Relaxed point defects in Ba2Si5N8 (Pmn21)

Each is one defect in a periodic cell, named by the atoms that it adds and removes. Nearby atoms may have rearranged, and its site needn't be the most stable one. Unless it was free, the lattice is the bulk crystal's, which may come from another functional.

One interstitial Cu atom (Ba16CuN64Si40, charge +1), loosely relaxed in r2SCAN:
121
Lattice="0 6.9675 -9.3863 0 6.9675 9.3863 11.567 6.9675 0" pbc="T T T"
N 5.781 11.001 -8.468
Si 7.219 11.572 -7.611
N 10.054 13.288 -7.562
N 2.922 8.329 -6.214
Ba 0.001 7.967 -5.986
N 4.35 10.813 -5.989
N 7.196 10.806 -5.993
N 10.123 10.893 -5.969
Ba 5.795 7.967 -5.936
Si 8.655 9.9 -5.554
Si 2.909 9.855 -5.549
Si 5.772 11.14 -4.954
Si 0.001 4.262 -4.923
Ba 2.916 6.143 -4.68
Ba 8.652 13.11 -4.68
N 0.001 5.809 -4.393
N 5.787 12.7 -4.384
N 0.001 2.958 -3.755
N 2.891 9.852 -3.768
N 8.668 9.879 -3.782
N 0.001 9.863 -3.7
N 5.773 9.912 -3.716
Si 0.001 6.602 -2.896
Si 5.795 6.587 -2.905
Si 1.46 9.284 -2.898
Si 4.334 9.291 -2.906
Si 7.227 9.301 -2.925
Si 10.112 9.293 -2.944
Si 5.774 13.554 -2.905
Si 10.108 16.251 -2.898
N 1.383 7.609 -2.777
N 4.419 7.613 -2.813
N 7.166 7.621 -2.848
N 7.15 14.581 -2.812
N 10.186 14.577 -2.776
N 0 5.532 -1.546
N 5.801 5.558 -1.521
N 0 12.524 -1.548
N 5.766 12.526 -1.521
N 1.472 3.081 -1.32
N 10.097 10.049 -1.321
N 1.461 10.062 -1.289
N 4.31 10.051 -1.285
N 7.239 10.063 -1.311
Ba 2.892 12.899 -1.257
N 7.259 17.019 -1.285
N 10.107 17.028 -1.289
Ba 2.912 5.915 -1.247
Ba 8.655 12.884 -1.246
Si 0.001 4.003 -0.894
Si 0 11 -0.871
Si 5.775 10.993 -0.867
Si 2.907 2.75 -0.291
Si 2.881 9.732 -0.255
Si 8.662 9.719 -0.291
Si 8.687 16.699 -0.254
Ba 0.001 7.735 -0.111
Ba 0.001 0.824 -0.037
Ba 5.779 7.787 -0.002
Ba 5.792 14.756 -0.001
N 2.841 8.168 0.32
N 8.654 8.168 0.295
N 2.915 15.134 0.296
N 8.727 15.135 0.321
N 0.001 3.973 0.897
N 0.001 11.001 0.939
N 5.788 11.002 0.918
N 2.906 3.967 0.962
N 8.663 10.936 0.961
N 2.89 10.96 0.988
N 8.679 17.927 0.988
Si 1.455 4.517 1.753
Si 4.342 4.601 1.777
Si 2.877 7.312 1.791
Si 8.658 7.32 1.775
Si 10.114 11.485 1.753
Si 1.455 11.618 1.77
Si 4.35 11.572 1.776
Si 7.227 11.57 1.777
N 1.515 13.287 1.824
Si 2.911 14.288 1.777
Si 8.693 14.28 1.793
Si 10.114 18.586 1.77
N 1.519 6.222 1.854
N 4.246 6.286 1.862
N 7.296 6.281 1.866
N 4.273 13.248 1.866
N 10.052 13.19 1.854
N 7.324 13.254 1.863
Ba 0.001 8.623 3.055
Cu 0.003 6.145 3.151
N 8.648 8.328 3.172
N 2.832 8.366 3.161
N 8.737 15.334 3.161
N 1.422 3.772 3.385
N 10.147 10.74 3.385
N 4.373 10.806 3.393
N 7.219 10.813 3.397
N 1.446 10.893 3.418
Ba 5.777 7.967 3.451
Si 2.914 9.899 3.832
Si 8.659 9.854 3.836
Si 0.001 4.074 4.44
Si 5.797 11.14 4.432
Ba 2.874 6.132 4.704
Ba 8.695 13.101 4.702
N 0.001 5.66 5.012
N 5.782 12.7 5.003
N 2.901 9.878 5.604
N 8.678 9.852 5.618
N 5.796 9.912 5.67
Si 1.457 9.293 6.443
Si 0.001 6.606 6.462
N 1.375 7.618 6.549
N 4.403 7.62 6.538
Si 4.343 9.3 6.461
Si 7.234 9.291 6.48
N 10.194 14.585 6.549
N 4.33 10.061 8.075
Ba 8.675 12.898 8.131
Si 5.793 10.992 8.519

One interstitial Cu atom (Ba16CuN64Si40, charge +3), loosely relaxed in r2SCAN:
121
Lattice="0 6.9675 -9.3863 0 6.9675 9.3863 11.567 6.9675 0" pbc="T T T"
N 5.785 11.022 -8.458
Si 7.224 11.584 -7.6
N 10.05 13.303 -7.554
N 2.941 8.35 -6.209
Ba 0.007 7.978 -5.974
N 4.36 10.831 -5.974
N 7.207 10.821 -5.983
N 10.135 10.918 -5.961
Ba 5.805 7.998 -5.916
Si 2.923 9.868 -5.534
Si 8.67 9.927 -5.541
Si 0.012 4.288 -4.913
Si 5.788 11.161 -4.941
Ba 2.926 6.158 -4.676
Ba 8.668 13.13 -4.676
N 0.013 5.833 -4.384
N 5.797 12.724 -4.379
N 0.012 2.976 -3.755
N 2.903 9.875 -3.757
N 8.677 9.901 -3.773
N 0.012 9.898 -3.68
N 5.783 9.935 -3.704
Si 0.013 6.619 -2.89
Si 5.804 6.602 -2.897
Si 1.474 9.312 -2.886
Si 4.345 9.317 -2.893
Si 7.237 9.327 -2.916
Si 10.122 9.319 -2.945
Si 5.788 13.57 -2.897
Si 10.117 16.279 -2.886
N 1.388 7.638 -2.761
N 4.434 7.638 -2.798
N 7.17 7.645 -2.835
N 7.157 14.607 -2.796
N 10.204 14.605 -2.759
N 0.012 12.532 -1.58
N 0.011 5.548 -1.538
N 5.813 5.576 -1.514
N 5.777 12.543 -1.515
N 1.481 3.093 -1.316
N 1.473 10.086 -1.278
N 4.321 10.065 -1.267
N 7.248 10.079 -1.299
N 10.109 10.06 -1.317
N 7.27 17.033 -1.266
N 10.119 17.053 -1.277
Ba 2.921 5.93 -1.244
Ba 2.913 12.912 -1.241
Ba 8.665 12.889 -1.249
Si 0.011 4.016 -0.893
Si 0.012 11.021 -0.868
Si 5.785 11.011 -0.858
Si 2.918 2.763 -0.29
Si 8.673 9.73 -0.291
Si 2.888 9.75 -0.242
Si 8.703 16.718 -0.242
Ba 0.016 7.774 -0.146
Ba 0.008 0.835 -0.034
Ba 5.783 7.809 -0.01
Ba 5.801 14.776 -0.008
N 2.821 8.183 0.335
N 8.656 8.182 0.299
N 2.933 15.149 0.299
N 8.77 15.15 0.332
N 0.011 3.983 0.904
N 0.012 11.029 0.942
N 5.805 11.02 0.927
N 2.911 3.979 0.967
N 8.679 10.945 0.967
N 2.905 10.974 1
N 8.685 17.942 1
Si 1.464 4.493 1.764
Si 4.347 4.598 1.789
Si 8.661 7.345 1.783
Si 2.869 7.359 1.813
Si 10.125 11.458 1.765
Si 1.469 11.636 1.776
Si 4.366 11.583 1.785
Si 7.243 11.564 1.787
N 1.54 13.304 1.833
Si 2.931 14.312 1.782
Si 8.719 14.326 1.811
Si 10.122 18.603 1.776
N 1.517 6.216 1.919
N 4.201 6.285 1.882
N 7.298 6.296 1.879
N 10.069 13.181 1.918
N 4.293 13.262 1.88
N 7.388 13.252 1.879
Ba 0.008 8.701 3.024
Cu 0.007 6.181 3.138
N 2.821 8.391 3.182
N 8.648 8.35 3.178
N 8.766 15.357 3.181
N 1.43 3.786 3.402
N 4.385 10.821 3.402
N 7.23 10.831 3.411
N 10.159 10.752 3.404
N 1.456 10.918 3.425
Ba 5.785 8.003 3.471
Si 2.921 9.929 3.847
Si 8.665 9.868 3.855
Si 0.011 4.078 4.447
Si 5.803 11.16 4.445
Ba 2.933 6.149 4.714
Ba 8.654 13.113 4.716
N 0.012 5.71 4.961
N 5.793 12.723 5.007
N 2.913 9.9 5.615
N 8.689 9.875 5.631
N 5.808 9.936 5.683
Si 1.468 9.319 6.442
Si 0.012 6.63 6.451
N 1.383 7.637 6.549
Si 4.354 9.326 6.47
Si 7.246 9.319 6.494
N 10.208 14.605 6.546
N 4.421 7.644 6.551
N 4.342 10.082 8.086
Ba 8.683 12.912 8.139
Si 5.805 11.012 8.53

One interstitial Cu atom (Ba16CuN64Si40, charge -1), loosely relaxed in r2SCAN:
121
Lattice="0 6.9675 -9.3863 0 6.9675 9.3863 11.567 6.9675 0" pbc="T T T"
N 5.768 11.011 -8.465
Si 7.206 11.586 -7.61
N 9.972 13.239 -7.498
N 2.98 8.363 -6.165
Ba 5.767 7.981 -5.951
N 4.36 10.844 -5.982
N 7.202 10.834 -5.986
N 10.131 10.805 -5.988
Ba 11.428 14.863 -5.878
Si 2.919 9.907 -5.513
Si 8.657 9.892 -5.549
Si 11.557 11.136 -4.953
Si 5.782 11.159 -4.95
Ba 2.866 6.141 -4.722
Ba 8.661 13.085 -4.684
N 5.784 12.715 -4.374
N 11.562 12.681 -4.364
N 8.658 9.896 -3.767
N 2.884 9.901 -3.745
N 5.773 9.928 -3.712
N 11.547 9.917 -3.711
N 11.558 16.892 -3.716
Si 5.776 6.61 -2.899
Si 1.436 9.307 -2.913
Si 4.328 9.315 -2.905
Si 7.221 9.317 -2.91
Si 10.099 9.307 -2.915
Si 5.775 13.583 -2.902
Si 11.56 13.565 -2.907
Si 10.107 16.278 -2.915
N 1.365 7.629 -2.839
N 4.402 7.638 -2.804
N 7.151 7.639 -2.82
N 7.155 14.605 -2.831
N 10.186 14.598 -2.807
N 0.015 12.509 -1.565
N 5.787 5.578 -1.516
N 11.565 12.54 -1.537
N 5.779 12.554 -1.519
N 1.442 3.09 -1.303
Ba 2.881 5.923 -1.268
N 1.45 10.05 -1.287
N 4.309 10.088 -1.295
N 7.231 10.086 -1.294
N 10.074 10.079 -1.296
Ba 2.856 12.928 -1.251
N 7.239 17.039 -1.293
N 10.087 17.044 -1.301
Ba 8.668 12.921 -1.236
Si 5.769 11.023 -0.86
Si 11.548 11.011 -0.872
Si 11.56 17.968 -0.874
Si 2.853 2.732 -0.25
Si 2.886 9.744 -0.266
Si 8.652 9.754 -0.256
Si 8.668 16.711 -0.264
Ba 11.441 7.734 0.001
Ba 5.766 7.806 0
Ba 5.788 14.779 0.013
Ba 11.56 14.752 0.007
N 3.15 15.075 0.231
N 2.909 8.182 0.298
N 8.619 8.194 0.323
N 8.712 15.156 0.321
N 5.766 11.021 0.923
N 11.527 11.178 0.886
N 11.544 17.976 0.915
N 2.887 4.046 0.964
N 2.882 10.954 0.983
N 8.657 10.989 0.979
N 8.653 17.931 0.98
Cu 1.454 2.32 1.777
Si 4.339 4.635 1.781
Si 1.421 4.706 1.763
Si 8.616 7.32 1.794
Si 2.898 7.354 1.788
Si 1.429 11.566 1.777
Si 4.322 11.591 1.789
Si 7.205 11.599 1.778
Si 10.099 11.617 1.785
N 7.285 13.277 1.848
Si 2.856 14.302 1.773
Si 8.659 14.309 1.804
Si 10.102 18.538 1.781
N 4.256 6.31 1.886
N 7.245 6.297 1.858
N 1.505 6.366 1.87
N 1.512 13.229 1.882
N 4.24 13.255 1.919
N 10.02 13.287 1.939
N 2.899 8.366 3.175
N 8.608 8.35 3.178
N 8.639 15.331 3.186
N 1.455 3.925 3.417
N 1.407 10.799 3.397
N 4.349 10.815 3.405
N 7.195 10.838 3.398
N 10.127 10.811 3.386
Ba 5.765 7.99 3.464
Ba 11.557 14.958 3.462
Si 2.883 9.891 3.837
Si 8.654 9.89 3.822
Si 11.551 11.147 4.424
Si 5.77 11.163 4.435
Ba 2.882 6.147 4.687
Ba 8.664 13.097 4.689
N 5.771 12.722 5.009
N 11.531 12.71 4.985
N 2.877 9.89 5.615
N 8.667 9.884 5.608
N 5.777 9.939 5.678
N 1.363 7.626 6.506
N 4.405 7.645 6.531
Si 1.434 9.305 6.468
Si 4.321 9.325 6.477
Si 7.224 9.318 6.472
Si 11.555 13.564 6.465
N 10.177 14.595 6.526
N 4.291 10.101 8.078
Ba 8.674 12.921 8.145
Si 5.762 11.007 8.52

One interstitial Cu atom (Ba16CuN64Si40, atomic moments summing to 0.6 μB), loosely relaxed in r2SCAN:
121
Lattice="0 6.9675 -9.3863 0 6.9675 9.3863 11.567 6.9675 0" pbc="T T T"
N 5.767 11.01 -8.469
Si 7.207 11.583 -7.609
N 9.994 13.243 -7.509
N 2.903 8.375 -6.2
N 4.357 10.831 -5.987
N 7.199 10.829 -5.986
N 10.129 10.809 -5.988
Ba 5.778 7.978 -5.926
Ba 11.434 14.851 -5.838
Si 8.659 9.888 -5.552
Si 2.911 9.915 -5.514
Si 11.555 11.129 -4.95
Si 5.779 11.157 -4.949
Ba 2.865 6.131 -4.697
Ba 8.644 13.081 -4.683
N 5.773 12.714 -4.372
N 11.563 12.668 -4.346
N 2.885 9.896 -3.753
N 8.663 9.891 -3.768
N 5.775 9.93 -3.712
N 11.55 9.907 -3.712
N 11.558 16.894 -3.717
Si 5.773 6.61 -2.903
Si 1.436 9.309 -2.913
Si 4.33 9.317 -2.907
Si 7.224 9.316 -2.911
Si 10.101 9.303 -2.913
Si 5.773 13.579 -2.896
Si 11.557 13.561 -2.893
Si 10.105 16.277 -2.917
N 1.361 7.63 -2.835
N 4.398 7.639 -2.827
N 7.148 7.637 -2.826
N 7.151 14.602 -2.831
N 10.184 14.596 -2.826
N 0.003 12.514 -1.557
N 5.78 5.584 -1.517
N 11.56 12.548 -1.511
N 5.774 12.551 -1.514
N 1.451 3.102 -1.305
Ba 2.883 5.961 -1.26
N 1.455 10.062 -1.293
N 4.309 10.089 -1.299
N 7.236 10.082 -1.294
N 10.086 10.073 -1.292
N 7.238 17.042 -1.297
N 10.087 17.04 -1.301
Ba 2.864 12.935 -1.239
Ba 8.663 12.924 -1.23
Si 5.773 11.018 -0.863
Si 11.553 11.011 -0.87
Si 11.556 17.968 -0.874
Si 2.886 2.782 -0.294
Si 8.658 9.75 -0.257
Si 2.888 9.751 -0.268
Si 8.664 16.711 -0.264
Ba 11.453 7.734 -0.019
Ba 5.772 7.809 -0.006
Ba 5.78 14.765 -0.008
Ba 11.547 14.776 0.006
N 2.914 8.193 0.301
N 8.635 8.188 0.32
N 3.014 15.151 0.302
N 8.679 15.155 0.318
N 5.77 11.013 0.921
N 11.55 11.119 0.904
N 11.549 17.977 0.914
N 2.872 4.038 0.965
N 2.884 10.964 0.98
N 8.661 10.979 0.981
N 8.654 17.932 0.979
Cu 1.508 2.334 1.791
Si 4.338 4.629 1.78
Si 1.421 4.728 1.765
Si 8.632 7.32 1.794
Si 2.9 7.364 1.787
Si 1.429 11.564 1.778
Si 4.33 11.58 1.785
Si 7.208 11.593 1.777
Si 10.102 11.603 1.785
Si 2.88 14.264 1.789
Si 8.657 14.302 1.799
Si 10.104 18.537 1.779
N 4.246 6.302 1.876
N 7.258 6.295 1.858
N 1.499 6.382 1.853
N 1.517 13.235 1.878
N 4.263 13.257 1.893
N 7.283 13.272 1.855
N 10.026 13.278 1.903
N 8.624 8.348 3.179
N 2.902 8.366 3.178
N 8.64 15.324 3.184
N 1.451 3.93 3.407
N 1.409 10.805 3.398
N 4.346 10.825 3.404
N 7.197 10.833 3.396
N 10.129 10.813 3.389
Ba 5.773 7.988 3.462
Ba 11.544 14.961 3.457
Si 2.884 9.893 3.834
Si 8.656 9.888 3.823
Si 11.549 11.15 4.426
Si 5.772 11.158 4.432
Ba 2.883 6.156 4.699
Ba 8.667 13.097 4.69
N 5.769 12.717 5.009
N 11.54 12.712 4.986
N 2.878 9.887 5.613
N 8.666 9.885 5.608
N 5.776 9.932 5.671
N 1.363 7.624 6.533
Si 1.436 9.303 6.467
Si 4.324 9.319 6.465
Si 7.225 9.314 6.469
Si 11.554 13.563 6.466
N 10.176 14.591 6.541
N 4.4 7.641 6.554
N 4.308 10.098 8.071
Ba 8.659 12.912 8.137
Si 5.774 11.015 8.516

One interstitial Cu atom (Ba16CuN64Si40, charge +2, atomic moments summing to 0.8 μB), loosely relaxed in r2SCAN:
121
Lattice="0 6.9675 -9.3863 0 6.9675 9.3863 11.567 6.9675 0" pbc="T T T"
N 5.774 11.008 -8.466
Si 7.215 11.573 -7.609
N 10.046 13.291 -7.563
N 2.93 8.331 -6.216
Ba 0.001 7.966 -5.989
N 4.351 10.812 -5.987
N 7.196 10.802 -5.994
N 10.125 10.9 -5.97
Ba 5.796 7.979 -5.932
Si 2.914 9.85 -5.543
Si 8.658 9.909 -5.549
Si 5.776 11.139 -4.95
Si 0.001 4.266 -4.919
Ba 2.918 6.142 -4.681
Ba 8.651 13.11 -4.681
N 0.001 5.81 -4.389
N 5.785 12.701 -4.385
N 0.001 2.955 -3.76
N 2.892 9.855 -3.765
N 8.665 9.879 -3.781
N 0.001 9.873 -3.691
N 5.772 9.913 -3.713
Si 10.112 9.289 -2.952
Si 0.001 6.601 -2.895
Si 5.791 6.587 -2.904
Si 1.463 9.285 -2.897
Si 4.334 9.291 -2.902
Si 7.224 9.3 -2.923
Si 5.777 13.555 -2.904
Si 10.106 16.253 -2.897
N 1.381 7.612 -2.773
N 4.415 7.612 -2.809
N 7.164 7.62 -2.846
N 7.153 14.58 -2.808
N 10.188 14.579 -2.773
N 0 12.514 -1.585
N 0 5.529 -1.542
N 5.801 5.559 -1.521
N 5.766 12.526 -1.521
N 1.472 3.073 -1.327
Ba 2.913 5.907 -1.254
N 4.31 10.044 -1.277
N 10.097 10.04 -1.327
N 1.461 10.064 -1.289
N 7.238 10.062 -1.309
Ba 8.655 12.875 -1.254
N 7.259 17.012 -1.277
N 10.108 17.031 -1.289
Ba 2.894 12.896 -1.246
Si 0.001 3.993 -0.905
Si 0.001 11.002 -0.88
Si 5.775 10.993 -0.867
Si 2.907 2.745 -0.299
Si 2.876 9.736 -0.252
Si 8.661 9.713 -0.299
Si 8.692 16.703 -0.252
Ba 0 7.765 -0.149
Ba 0.001 0.817 -0.038
Ba 5.775 7.792 -0.002
Ba 5.793 14.759 -0.002
N 2.808 8.168 0.327
N 8.645 8.167 0.294
N 2.924 15.134 0.294
N 8.76 15.136 0.327
N 0.001 3.965 0.895
N 0.001 11.014 0.933
N 5.795 11.008 0.92
N 2.898 3.963 0.958
N 8.671 10.931 0.958
N 2.894 10.959 0.992
N 8.676 17.927 0.992
Si 1.454 4.478 1.754
Si 4.334 4.587 1.78
Si 2.857 7.337 1.803
Si 8.65 7.323 1.775
Si 10.115 11.445 1.754
Si 1.458 11.625 1.768
Si 4.354 11.573 1.778
Si 7.235 11.554 1.78
N 1.523 13.291 1.824
Si 2.919 14.291 1.775
Si 8.712 14.304 1.803
Si 10.111 18.592 1.768
N 1.493 6.203 1.901
N 4.193 6.273 1.867
N 7.283 6.283 1.869
N 7.376 13.24 1.868
N 10.076 13.17 1.901
N 4.287 13.251 1.87
Ba 0.002 8.692 3.024
Cu 0.001 6.149 3.133
N 8.64 8.331 3.171
N 2.81 8.37 3.172
N 8.76 15.338 3.172
N 1.42 3.766 3.389
N 10.149 10.734 3.389
N 4.373 10.803 3.393
N 7.218 10.811 3.399
N 1.444 10.899 3.416
Ba 5.773 7.978 3.454
Si 2.911 9.909 3.837
Si 8.655 9.85 3.843
Si 0.001 4.055 4.437
Si 5.793 11.139 4.436
Ba 2.918 6.133 4.708
Ba 8.651 13.1 4.708
N 0.001 5.681 4.957
N 5.785 12.701 5.001
N 2.903 9.879 5.605
N 8.677 9.855 5.621
N 5.797 9.913 5.673
Si 0.001 6.613 6.443
Si 1.457 9.289 6.434
N 1.379 7.61 6.529
N 4.405 7.62 6.539
Si 4.344 9.3 6.463
Si 7.234 9.291 6.485
N 10.19 14.578 6.529
N 4.331 10.061 8.077
Ba 8.675 12.897 8.14
Si 5.793 10.993 8.52

One interstitial Li atom (Ba16LiN64Si40, charge +1), loosely relaxed in r2SCAN:
121
Lattice="0 6.9675 -9.3863 0 6.9675 9.3863 11.567 6.9675 0" pbc="T T T"
N 5.782 11.03 -8.465
Si 7.218 11.589 -7.602
N 10.077 13.23 -7.619
N 2.845 8.352 -6.223
N 4.352 10.823 -5.99
N 7.203 10.835 -5.982
N 10.131 10.821 -5.968
Ba 0.006 7.986 -5.938
Ba 5.774 7.991 -5.932
Si 2.882 9.893 -5.566
Si 8.656 9.889 -5.541
Si 5.775 11.162 -4.95
Si -0.001 4.198 -4.946
Ba 2.908 6.14 -4.677
Ba 8.654 13.103 -4.68
N 5.77 12.723 -4.376
N 11.566 12.726 -4.388
N 2.895 9.899 -3.782
N 8.669 9.895 -3.764
N 0 2.975 -3.709
N 0 9.939 -3.708
N 5.785 9.937 -3.712
Si 0.001 6.64 -2.921
Si 5.787 6.617 -2.899
N 1.382 7.648 -2.86
Si 1.457 9.323 -2.929
Si 4.334 9.325 -2.919
Si 7.228 9.324 -2.906
Si 10.111 9.349 -2.907
Si 5.78 13.584 -2.899
N 10.186 14.615 -2.862
Si 10.111 16.289 -2.93
N 4.41 7.645 -2.84
N 7.159 7.646 -2.813
N 7.158 14.611 -2.84
N 5.788 5.596 -1.511
N -0.001 5.653 -1.518
N 5.78 12.562 -1.511
N 0 12.599 -1.373
N 1.473 3.19 -1.301
Ba 2.905 5.982 -1.25
N 1.468 10.081 -1.304
N 4.317 10.084 -1.297
N 7.243 10.096 -1.291
N 10.095 10.157 -1.302
N 10.099 17.048 -1.305
N 7.25 17.052 -1.298
Ba 2.898 12.939 -1.218
Ba 8.662 12.952 -1.242
Si 0 4.139 -0.877
Si 0 10.978 -0.88
Si 5.779 11.028 -0.863
Si 2.907 2.82 -0.262
Si 2.9 9.741 -0.268
Si 8.661 9.789 -0.261
Si 8.667 16.709 -0.268
Ba 0.001 1.203 -0.055
Ba 5.779 7.824 0.013
Ba 5.789 14.789 0.009
Ba 11.565 14.776 0.033
N 2.889 8.186 0.316
N 8.708 8.226 0.309
N 2.859 15.192 0.308
N 8.678 15.155 0.316
Li 0.001 12.863 0.616
N 0.001 4.089 0.911
N 0.001 10.981 0.939
N 5.786 11.031 0.923
N 2.892 4.034 0.984
N 2.909 10.943 0.993
N 8.676 11.002 0.985
N 8.658 17.911 0.992
Si 1.446 4.646 1.789
Si 4.344 4.635 1.786
Si 2.9 7.34 1.803
Si 8.707 7.335 1.768
Si 1.482 11.522 1.809
Si 4.349 11.589 1.785
Si 7.224 11.603 1.786
Si 10.123 11.614 1.788
N 1.492 13.23 1.766
Si 2.861 14.303 1.768
Si 8.669 14.307 1.802
Si 10.085 18.49 1.809
N 1.518 6.322 1.891
N 4.276 6.313 1.879
N 7.337 6.304 1.854
N 4.231 13.271 1.855
N 7.292 13.281 1.881
N 10.051 13.29 1.891
N 2.902 8.361 3.192
N 8.726 8.352 3.162
N 8.666 15.327 3.191
N 1.42 3.88 3.405
N 1.435 10.821 3.418
N 4.364 10.836 3.406
N 7.215 10.822 3.396
N 10.15 10.846 3.404
Ba 0 7.969 3.493
Ba 5.794 7.988 3.453
Si 2.91 9.89 3.845
Si 8.687 9.894 3.819
Si 5.793 11.162 4.436
Si 0.001 4.206 4.452
Ba 2.895 6.14 4.723
Ba 8.674 13.106 4.721
N 5.797 12.723 5.01
N 0.001 5.744 5.102
N 2.897 9.895 5.623
N 8.673 9.896 5.604
N 5.784 9.936 5.674
Si 1.456 9.349 6.48
Si 4.339 9.325 6.48
Si 7.234 9.324 6.467
Si 0 6.633 6.565
N 4.409 7.647 6.573
N 1.368 7.672 6.637
N 10.199 14.639 6.637
N 4.325 10.095 8.094
Ba 8.672 12.936 8.17
Si 5.789 11.028 8.523

One interstitial Li atom (Ba16LiN64Si40, charge -1), loosely relaxed in r2SCAN:
121
Lattice="0 6.9675 -9.3863 0 6.9675 9.3863 11.567 6.9675 0" pbc="T T T"
N 5.784 11.05 -8.464
Si 7.237 11.589 -7.603
N 10.048 13.258 -7.524
N 2.893 8.378 -6.268
Ba 5.793 8.009 -5.982
N 4.362 10.815 -5.982
N 7.21 10.822 -5.987
N 10.142 10.817 -5.993
Ba 11.559 14.977 -5.981
Si 2.893 9.882 -5.56
Si 8.677 9.885 -5.556
Si 11.56 11.177 -4.958
Si 5.791 11.163 -4.948
Ba 2.892 6.175 -4.809
Ba 8.675 13.078 -4.666
N 11.529 12.759 -4.451
N 5.783 12.731 -4.396
N 2.892 9.881 -3.779
N 8.681 9.894 -3.771
N 0 2.982 -3.71
N 5.787 9.944 -3.707
N 11.565 16.912 -3.707
Si 5.804 6.613 -2.949
N 1.36 7.636 -2.875
N 4.425 7.635 -2.876
Si 1.446 9.305 -2.923
Si 4.339 9.305 -2.923
Si 7.237 9.32 -2.915
Si 10.12 9.322 -2.908
Si 5.777 13.575 -2.908
Si 11.549 13.58 -2.949
Si 10.115 16.287 -2.915
N 7.169 7.647 -2.84
N 7.145 14.61 -2.816
N 10.183 14.615 -2.84
Ba 2.893 5.611 -1.859
N 5.835 5.559 -1.585
N 11.516 12.526 -1.584
N 0.026 12.53 -1.529
N 5.758 12.53 -1.529
N 1.455 3.107 -1.285
N 1.47 10.036 -1.286
N 4.314 10.036 -1.286
N 7.248 10.072 -1.294
N 10.101 10.068 -1.282
Ba 8.68 12.897 -1.277
N 7.25 17.036 -1.282
N 10.104 17.039 -1.294
Ba 2.892 12.896 -1.237
Si 0.007 10.995 -0.866
Si 5.778 10.995 -0.866
Si 11.56 11.027 -0.867
Si 2.892 2.793 -0.264
Si 8.668 9.733 -0.258
Si 8.684 16.701 -0.258
Si 2.892 9.685 -0.249
Ba 0.053 7.75 -0.002
Ba 5.73 7.749 -0.002
Ba 11.552 7.808 0.004
Ba 5.8 14.776 0.005
N 8.67 8.168 0.304
N 8.681 15.136 0.304
N 2.892 15.168 0.285
Li 2.883 6.013 0.43
N 2.892 8.104 0.35
N 0 4.081 0.922
N 2.892 4.084 0.943
N 0.002 11.005 0.92
N 5.783 11.006 0.92
N 2.892 10.925 0.987
N 8.675 10.964 0.981
N 8.676 17.931 0.981
Si 2.892 14.302 1.745
Si 1.42 4.631 1.814
Si 4.363 4.632 1.812
Si 8.674 7.322 1.789
Si 1.444 11.578 1.765
Si 4.34 11.578 1.765
Si 7.226 11.582 1.776
Si 10.115 11.589 1.784
N 1.528 13.259 1.819
N 4.257 13.259 1.819
Si 8.678 14.289 1.789
Si 10.126 18.549 1.776
N 7.301 6.296 1.884
Si 2.893 7.422 1.942
N 7.304 13.258 1.863
N 10.052 13.264 1.883
N 1.553 6.309 1.964
N 4.233 6.31 1.964
N 8.683 8.35 3.178
N 8.67 15.318 3.178
N 2.893 8.397 3.296
N 1.423 3.847 3.404
Ba 5.805 8.015 3.438
N 1.429 10.85 3.403
N 7.21 10.816 3.393
N 10.141 10.822 3.4
N 4.356 10.85 3.403
Ba 11.547 14.982 3.439
Si 8.675 9.885 3.83
Si 2.892 9.953 3.88
Si 5.792 11.177 4.429
Si 11.561 11.163 4.439
Ba 8.677 13.078 4.72
Ba 2.892 6.088 4.756
N 5.823 12.759 4.935
N 0.002 5.764 4.991
N 8.671 9.893 5.615
N 2.892 9.943 5.658
N 5.784 9.949 5.676
Si 0.008 6.607 6.479
Si 1.441 9.319 6.478
Si 4.343 9.319 6.478
Si 7.232 9.322 6.478
N 1.38 7.643 6.558
N 4.405 7.643 6.558
N 10.206 14.611 6.57
N 4.33 10.074 8.101
Ba 8.673 12.898 8.11
Si 5.792 11.027 8.519
